Relaxed crystal structures

Mn2TiSe4 (Cm), relaxed in r2SCAN:
{"group": "Cm", "cell": {"a": 13.765, "b": 3.683, "c": 6.559, "beta": 117.4}, "sites": [["Mn", "2a", 0, 0, 0], ["Mn", "2a", 0.2522, 0, 0.2799], ["Ti", "2a", 0.5146, 0, 0.5604], ["Se", "2a", 0.1387, 0, 0.8118], ["Se", "2a", 0.3826, 0, 0.7194], ["Se", "2a", 0.6239, 0, 0.3075], ["Se", "2a", 0.8929, 0, 0.2557]]}
